Relaxed point defects in ZrWTa2C4 (Cmmm)

Each is one defect in a periodic cell, named by the atoms that it adds and removes. Nearby atoms may have rearranged, and its site needn't be the most stable one. Unless it was free, the lattice is the bulk crystal's, which may come from another functional.

One interstitial H atom (C8HTa4W2Zr2), relaxed in r2SCAN with the lattice free:
17
Lattice="-0.0227 -6.3866 0 4.4973 -3.1773 3.213 -4.4973 3.1772 3.213" pbc="T T T"
Ta 2.21 -7.96 1.601
C 0.034 -4.687 1.601
H -0.547 -3.73 1.601
C 0.033 -1.659 1.601
Ta -2.19 -1.618 1.601
C 2.32 -6.384 3.197
Zr -0.006 -6.345 3.221
C -2.178 -3.207 3.217
C 2.226 -3.199 3.21
C -2.271 -0.022 3.205
W 0.068 -3.094 3.436
C 0.025 -4.73 4.814
Ta 2.115 -1.661 4.814
Ta -2.134 -1.612 4.814
C -0.005 -1.488 4.814
W 0.068 -3.094 6.191
Zr -0.006 -6.345 6.406
